Relaxed structures: P4/mbm Nb3B2(100) on I41/amd YSi2(103)

6 cells of Nb3B2(100) on 3 of YSi2(103), with [013] along [3-3-1]; the film is strained by −4.3% and −4.7% in the plane and +2.4% along its normal. The learned potential PET-MAD placed the film on the substrate, for up to three pairs of terminations. DFT then relaxed up to 6 Å on each side of the interface, with the rest of the substrate held and the rest of the film rigid, and the same atoms of each slab alone.

The strained slab of P4/mbm Nb3B2(100) alone (48 B and 72 Nb atoms), relaxed in r2SCAN+rVV10:
120
Lattice="-5.9291 -9.4018 0 5.9291 -9.4018 0 0 0 25.6" pbc="T T F"
Nb 2.168 -15.264 7.027
Nb -3.761 -12.13 7.027
Nb 2.168 -12.13 7.027
Nb -3.761 -8.996 7.027
Nb 2.168 -8.996 7.027
Nb 2.168 -5.862 7.027
B -2.303 -13.697 7.573
B -2.303 -10.563 7.573
B 3.626 -10.563 7.573
B -2.303 -7.429 7.573
B 3.626 -7.429 7.573
B -2.303 -4.295 7.573
Nb 0.068 -16.831 7.856
Nb 0.068 -13.697 7.856
Nb 0.068 -10.563 7.856
Nb 0.068 -7.429 7.856
Nb 0.068 -4.295 7.856
Nb 0.068 -1.161 7.856
B 2.337 -13.697 8.761
B -3.592 -10.563 8.761
B 2.337 -10.563 8.761
B -3.592 -7.429 8.761
B 2.337 -7.429 8.761
B 2.337 -4.295 8.761
Nb -1.784 -15.264 9.206
Nb -1.784 -12.13 9.206
Nb 4.145 -12.13 9.206
Nb -1.784 -8.996 9.206
Nb 4.145 -8.996 9.206
Nb -1.784 -5.862 9.206
Nb 1.124 -15.264 10.06
Nb 1.124 -12.13 10.06
Nb -4.805 -8.996 10.06
Nb 1.124 -8.996 10.06
Nb 1.124 -5.862 10.06
Nb 1.124 -2.728 10.06
B -0.555 -16.831 10.558
B -0.555 -13.697 10.558
B -0.555 -10.563 10.558
B -0.555 -7.429 10.558
B -0.555 -4.295 10.558
B -0.555 -1.161 10.558
Nb -2.893 -13.697 11.212
Nb 3.036 -13.697 11.212
Nb -2.893 -10.563 11.212
Nb 3.036 -10.563 11.212
Nb -2.893 -7.429 11.212
Nb 3.036 -7.429 11.212
B 0.71 -16.831 11.857
B 0.71 -13.697 11.857
B 0.71 -10.563 11.857
B 0.71 -7.43 11.857
B 0.71 -4.296 11.857
B 0.71 -1.162 11.857
Nb -1 -15.264 12.346
Nb -1 -12.13 12.346
Nb -1 -8.996 12.346
Nb 4.929 -8.996 12.346
Nb -1 -5.862 12.346
Nb -1 -2.728 12.346
Nb 1.963 -15.266 13.258
Nb -3.966 -12.132 13.258
Nb 1.963 -12.132 13.258
Nb -3.966 -8.998 13.258
Nb 1.963 -8.998 13.258
Nb 1.963 -5.864 13.258
B -2.26 -13.697 13.723
B -2.26 -10.563 13.723
B 3.67 -10.563 13.723
B -2.26 -7.429 13.723
B 3.67 -7.429 13.723
B -2.26 -4.295 13.723
Nb 0.061 -16.832 14.375
Nb 0.061 -13.698 14.375
Nb 0.061 -10.564 14.375
Nb 0.061 -7.43 14.375
Nb 0.061 -4.296 14.375
Nb 0.061 -1.162 14.375
B 2.4 -13.698 15.019
B -3.529 -10.564 15.019
B 2.4 -10.564 15.019
B -3.529 -7.43 15.019
B 2.4 -7.43 15.019
B 2.4 -4.296 15.019
Nb -1.839 -15.265 15.504
Nb -1.839 -12.131 15.504
Nb 4.09 -12.131 15.504
Nb -1.839 -8.997 15.504
Nb 4.09 -8.997 15.504
Nb -1.839 -5.863 15.504
Nb 1.158 -15.265 16.358
Nb 1.158 -12.132 16.358
Nb -4.771 -8.998 16.358
Nb 1.158 -8.998 16.358
Nb 1.158 -5.864 16.358
Nb 1.158 -2.73 16.358
B -0.625 -16.83 16.813
B -0.625 -13.696 16.813
B -0.625 -10.562 16.813
B -0.625 -7.428 16.813
B -0.625 -4.294 16.813
B -0.625 -1.16 16.813
Nb -2.903 -13.698 17.721
Nb 3.026 -13.698 17.721
Nb -2.903 -10.564 17.721
Nb 3.026 -10.564 17.721
Nb -2.903 -7.43 17.721
Nb 3.026 -7.43 17.721
B 0.652 -16.832 17.998
B 0.652 -13.698 17.998
B 0.652 -10.565 17.998
B 0.652 -7.431 17.998
B 0.652 -4.297 17.998
B 0.652 -1.163 17.998
Nb -0.811 -15.264 18.542
Nb -0.811 -12.13 18.542
Nb -0.811 -8.996 18.542
Nb 5.118 -8.996 18.542
Nb -0.811 -5.862 18.542
Nb -0.811 -2.728 18.542
